Relaxed structures: Pm-3n W(110) on C2/c Cu6Sn5(100)

2 cells of W(110) on 1 of Cu6Sn5(100), with [1-10] along [010]; the film is strained by +1.6% and −2.5% in the plane and +0.2% along its normal. The learned potential PET-MAD placed the film on the substrate, for up to three pairs of terminations. DFT then relaxed up to 6 Å on each side of the interface, with the rest of the substrate held and the rest of the film rigid, and the same atoms of each slab alone.

The strained slab of Pm-3n W(110) alone (W64), relaxed in r2SCAN+rVV10:
64
Lattice="7.2367 0 0 0 9.8239 0 0 0 25.92" pbc="T T F"
W 0.125 1.565 6.483
W 6.133 4.022 6.482
W 0.125 6.477 6.483
W 6.133 8.934 6.482
W 4.882 1.565 7.106
W 1.376 4.021 7.106
W 4.882 6.477 7.106
W 1.376 8.933 7.106
W 2.219 1.566 8.037
W 4.04 4.021 8.037
W 2.219 6.478 8.037
W 4.04 8.934 8.037
W 6.747 0.337 8.982
W 6.747 2.793 8.982
W 6.747 5.249 8.982
W 6.747 7.705 8.982
W 4.043 1.565 9.805
W 2.215 4.021 9.804
W 4.043 6.477 9.805
W 2.215 8.934 9.804
W 1.323 1.565 10.729
W 4.935 4.021 10.729
W 1.323 6.477 10.729
W 4.935 8.933 10.729
W 5.84 1.565 11.62
W 0.419 4.022 11.619
W 5.84 6.476 11.62
W 0.419 8.934 11.619
W 3.131 0.338 12.509
W 3.126 2.793 12.51
W 3.131 5.25 12.509
W 3.126 7.705 12.51
W 0.418 1.569 13.4
W 5.843 4.021 13.399
W 0.418 6.48 13.4
W 5.843 8.933 13.399
W 4.937 1.567 14.293
W 1.32 4.022 14.294
W 4.937 6.479 14.293
W 1.32 8.934 14.294
W 2.215 1.563 15.199
W 4.043 4.021 15.196
W 2.215 6.475 15.199
W 4.043 8.932 15.196
W 6.749 0.336 16.068
W 6.746 2.791 16.066
W 6.749 5.248 16.068
W 6.746 7.703 16.066
W 4.072 1.565 16.944
W 2.187 4.019 16.944
W 4.072 6.477 16.944
W 2.187 8.931 16.944
W 1.273 1.564 17.933
W 4.989 4.017 17.932
W 1.273 6.476 17.933
W 4.989 8.929 17.932
W 5.915 1.56 18.714
W 0.345 4.022 18.714
W 5.915 6.472 18.714
W 0.345 8.934 18.714
W 3.136 0.333 19.403
W 3.128 2.788 19.402
W 3.136 5.245 19.403
W 3.128 7.7 19.402

The interface (Cu36Sn30W64), relaxed in r2SCAN+rVV10:
130
Lattice="7.2367 0 0 0 9.8239 0 0 0 43.2" pbc="T T F"
Sn 6.235 1.879 6.904
Sn 1.001 6.79 6.9
Cu 0.126 4.213 7.228
Cu 7.111 9.12 7.23
Sn 4.963 4.848 8
Sn 2.27 9.757 7.999
Cu 4.841 0.044 8.173
Cu 3.761 2.361 8.176
Cu 2.394 4.956 8.174
Cu 3.477 7.271 8.178
Sn 1.247 2.819 9.17
Sn 5.989 7.73 9.169
Cu 7.097 0.613 9.29
Cu 0.14 5.525 9.29
Cu 3.629 3.85 10.209
Cu 3.606 8.762 10.21
Sn 4.806 1.417 10.471
Sn 2.433 6.328 10.471
Sn 6.087 4.31 11.184
Sn 1.151 9.222 11.185
Cu 0.021 1.913 11.438
Cu 7.216 6.828 11.436
Sn 2.448 2.809 12.348
Sn 4.789 7.721 12.348
Cu 3.44 0.194 12.417
Cu 3.797 5.106 12.417
Cu 1.175 0.82 13.515
Sn 5.801 0.82 13.515
Cu 0 3.276 13.515
Sn 1.436 5.732 13.515
Cu 6.062 5.732 13.515
Cu 0 8.188 13.515
Cu 3.44 1.447 14.613
Cu 3.797 6.359 14.613
Sn 4.789 3.743 14.682
Sn 2.448 8.655 14.682
Cu 0.027 4.661 15.608
Cu 7.21 9.573 15.608
Sn 1.123 2.227 15.827
Sn 6.113 7.139 15.827
Sn 4.742 0.231 16.613
Sn 2.495 5.144 16.613
Cu 3.591 2.709 16.832
Cu 3.646 7.621 16.832
Sn 6.059 3.61 17.71
Sn 1.167 8.523 17.726
Cu 7.051 0.969 17.8
Cu 0.17 5.914 17.81
Sn 2.18 1.599 18.855
Cu 4.847 1.612 18.883
Cu 3.662 4.186 18.896
Cu 2.468 6.54 18.889
Cu 3.605 9.081 18.869
Sn 5.083 6.561 18.985
Sn 1.163 4.454 19.903
Cu 7.101 2.192 19.971
Cu 0.209 7.225 19.973
Sn 5.946 9.381 20.324
Cu 3.583 0.751 20.994
Sn 4.869 3.097 21.062
Cu 3.405 5.43 21.134
Sn 2.522 8.178 21.053
Sn 0.724 1.092 22.211
Sn 0.358 5.946 22.349
Cu 0.163 3.489 22.416
Cu 0.168 8.453 22.447
W 4.81 9.534 23.186
W 3.347 2.129 23.251
W 4.806 4.644 23.305
W 3.395 7.005 23.317
W 5.836 2.164 24.041
W 2.274 4.563 23.986
W 2.29 9.466 23.974
W 5.825 7.115 24.094
W 6.78 9.549 24.904
W 1.35 2.141 24.953
W 6.811 4.61 24.963
W 1.367 7.057 24.979
W 4.069 0.919 25.848
W 4.061 3.383 25.86
W 4.067 5.83 25.896
W 4.073 8.297 25.876
W 6.764 2.162 26.708
W 1.377 4.606 26.71
W 6.782 7.086 26.72
W 1.378 9.529 26.68
W 2.256 2.156 27.622
W 5.89 4.62 27.625
W 2.259 7.076 27.632
W 5.888 9.536 27.623
W 4.979 2.164 28.519
W 3.163 4.619 28.521
W 4.979 7.076 28.519
W 3.163 9.531 28.521
W 0.449 0.936 29.41
W 0.454 3.393 29.409
W 0.449 5.848 29.41
W 0.454 8.305 29.409
W 3.166 2.164 30.299
W 4.978 4.623 30.3
W 3.166 7.076 30.299
W 4.978 9.535 30.3
W 5.88 2.164 31.194
W 2.26 4.621 31.194
W 5.88 7.076 31.194
W 2.26 9.533 31.194
W 1.366 2.163 32.097
W 6.774 4.617 32.099
W 1.366 7.075 32.097
W 6.774 9.529 32.099
W 4.069 0.933 32.966
W 4.072 3.39 32.968
W 4.069 5.846 32.966
W 4.072 8.302 32.968
W 6.747 2.161 33.844
W 1.396 4.62 33.844
W 6.747 7.073 33.844
W 1.396 9.532 33.844
W 2.312 2.16 34.832
W 5.833 4.618 34.833
W 2.312 7.072 34.832
W 5.833 9.53 34.833
W 4.905 2.164 35.614
W 3.238 4.614 35.614
W 4.905 7.076 35.614
W 3.238 9.526 35.614
W 0.451 0.931 36.303
W 0.46 3.388 36.303
W 0.451 5.843 36.303
W 0.46 8.3 36.303

The interface (Cu36Sn30W64), relaxed in r2SCAN+rVV10:
130
Lattice="7.2367 0 0 0 9.8239 0 0 0 43.2" pbc="T T F"
Sn 6.291 4.274 6.687
Sn 0.934 9.192 6.684
Cu 0.19 1.898 6.993
Cu 7.044 6.812 6.989
Sn 2.65 2.724 7.642
Sn 4.585 7.64 7.643
Cu 3.293 0.071 7.928
Cu 3.943 4.985 7.926
Sn 5.764 0.724 8.699
Sn 1.47 5.638 8.692
Cu 0.103 3.275 9.025
Cu 7.133 8.185 9.025
Cu 1.169 0.83 9.057
Cu 6.066 5.744 9.056
Cu 3.475 1.439 10.037
Cu 3.76 6.348 10.037
Sn 4.862 3.676 10.101
Sn 2.376 8.586 10.1
Cu 0.068 4.696 11.057
Cu 7.169 9.605 11.059
Sn 1.151 2.243 11.274
Sn 6.087 7.153 11.274
Sn 4.742 0.231 12.037
Sn 2.495 5.144 12.037
Cu 3.591 2.709 12.256
Cu 3.646 7.621 12.256
Sn 6.066 3.627 13.182
Sn 1.171 8.539 13.182
Cu 7.058 1.012 13.251
Cu 0.179 5.924 13.251
Sn 2.182 1.638 14.349
Cu 4.794 1.638 14.349
Cu 3.618 4.094 14.349
Cu 2.443 6.55 14.349
Sn 5.054 6.55 14.349
Cu 3.618 9.006 14.349
Cu 7.058 2.265 15.447
Cu 0.179 7.176 15.447
Sn 1.171 4.561 15.516
Sn 6.066 9.473 15.516
Cu 3.591 0.567 16.443
Cu 3.646 5.479 16.443
Sn 4.742 3.045 16.662
Sn 2.495 7.957 16.662
Sn 1.165 1.069 17.369
Sn 6.099 5.989 17.413
Cu 7.164 3.538 17.647
Cu 0.049 8.419 17.655
Sn 4.823 9.351 18.526
Sn 2.44 4.447 18.556
Cu 3.8 6.754 18.63
Cu 3.472 1.821 18.689
Cu 0.156 0.092 19.605
Cu 1.18 2.474 19.634
Cu 0.059 4.956 19.732
Sn 1.427 7.353 19.749
Sn 5.812 2.426 19.795
Cu 5.984 7.35 19.809
Sn 4.769 5.114 20.579
Cu 3.642 8.068 20.806
Sn 2.5 0.506 21.028
Cu 3.173 3.093 20.956
Sn 6.337 9.123 21.788
Cu 0.162 1.731 21.857
Cu 0.061 6.58 21.864
Sn 1.249 4.351 22.322
W 4.865 1.901 22.537
W 4.804 6.793 22.684
W 4.108 4.323 23.335
W 4.028 9.302 23.347
W 2.152 6.958 23.378
W 2.141 1.862 23.494
W 6.732 0.644 24.333
W 6.688 3.092 24.291
W 6.686 5.54 24.364
W 6.747 7.998 24.363
W 2.183 9.264 25.05
W 2.228 4.356 25.112
W 4.029 1.887 25.158
W 3.972 6.795 25.162
W 4.909 9.243 26.036
W 1.301 1.89 26.061
W 4.908 4.335 26.066
W 1.295 6.794 26.061
W 5.828 1.879 26.933
W 0.411 4.336 26.936
W 0.41 9.249 26.94
W 5.807 6.796 26.951
W 3.102 0.653 27.818
W 3.101 3.112 27.823
W 3.094 5.564 27.829
W 3.099 8.026 27.819
W 0.399 1.883 28.72
W 5.824 4.336 28.719
W 0.399 6.795 28.72
W 5.824 9.248 28.719
W 4.918 1.881 29.614
W 1.301 4.336 29.614
W 4.918 6.793 29.614
W 1.301 9.248 29.614
W 2.202 1.879 30.511
W 4.019 4.336 30.509
W 2.202 6.791 30.511
W 4.019 9.248 30.509
W 6.72 0.652 31.411
W 6.718 3.105 31.411
W 6.72 5.564 31.411
W 6.718 8.017 31.411
W 4.048 1.881 32.278
W 2.181 4.335 32.259
W 4.048 6.793 32.278
W 2.181 9.247 32.259
W 4.913 4.337 33.131
W 4.913 9.249 33.131
W 1.278 1.879 33.155
W 1.278 6.791 33.155
W 0.373 4.334 34.102
W 0.373 9.246 34.102
W 5.813 1.879 34.227
W 5.813 6.791 34.227
W 3.091 0.647 34.816
W 3.084 3.106 34.816
W 3.091 5.559 34.816
W 3.084 8.018 34.816
W 5.653 4.322 35.637
W 5.653 9.234 35.637
W 0.666 1.87 35.828
W 0.666 6.782 35.828
W 1.124 4.328 36.526
W 1.124 9.24 36.526

The strained slab of Pm-3n W(110) alone (W64), relaxed in r2SCAN+rVV10:
64
Lattice="7.2367 0 0 0 9.8239 0 0 0 26.88" pbc="T T F"
W 4.766 1.879 6.503
W 4.766 6.791 6.503
W 4.294 4.336 7.254
W 4.294 9.248 7.254
W 2.03 1.872 7.397
W 2.03 6.784 7.397
W 6.713 0.665 8.196
W 6.712 3.095 8.198
W 6.713 5.577 8.196
W 6.712 8.007 8.198
W 2.165 4.336 8.797
W 2.165 9.248 8.797
W 3.969 1.881 8.932
W 3.969 6.793 8.932
W 1.292 1.881 9.917
W 4.906 4.337 9.888
W 1.292 6.793 9.917
W 4.906 9.249 9.888
W 0.416 4.338 10.748
W 0.416 9.25 10.748
W 5.797 1.881 10.77
W 5.797 6.793 10.77
W 3.093 0.646 11.654
W 3.093 3.116 11.654
W 3.093 5.558 11.654
W 3.093 8.028 11.654
W 0.396 1.884 12.546
W 5.821 4.337 12.544
W 0.396 6.796 12.546
W 5.821 9.248 12.544
W 4.915 1.882 13.439
W 1.298 4.337 13.439
W 4.915 6.794 13.439
W 1.298 9.249 13.439
W 2.199 1.88 14.336
W 4.016 4.337 14.335
W 2.199 6.792 14.336
W 4.016 9.249 14.335
W 6.717 0.653 15.236
W 6.715 3.106 15.236
W 6.717 5.565 15.236
W 6.715 8.018 15.236
W 4.045 1.882 16.104
W 2.178 4.335 16.084
W 4.045 6.794 16.104
W 2.178 9.247 16.084
W 1.275 1.88 16.981
W 4.91 4.337 16.956
W 1.275 6.792 16.981
W 4.91 9.249 16.956
W 0.37 4.335 17.927
W 0.37 9.247 17.927
W 5.81 1.879 18.052
W 5.81 6.791 18.052
W 3.088 0.647 18.641
W 3.081 3.107 18.642
W 3.088 5.559 18.641
W 3.081 8.019 18.642
W 5.65 4.322 19.462
W 5.65 9.234 19.462
W 0.663 1.871 19.653
W 0.663 6.783 19.653
W 1.121 4.329 20.351
W 1.121 9.241 20.351
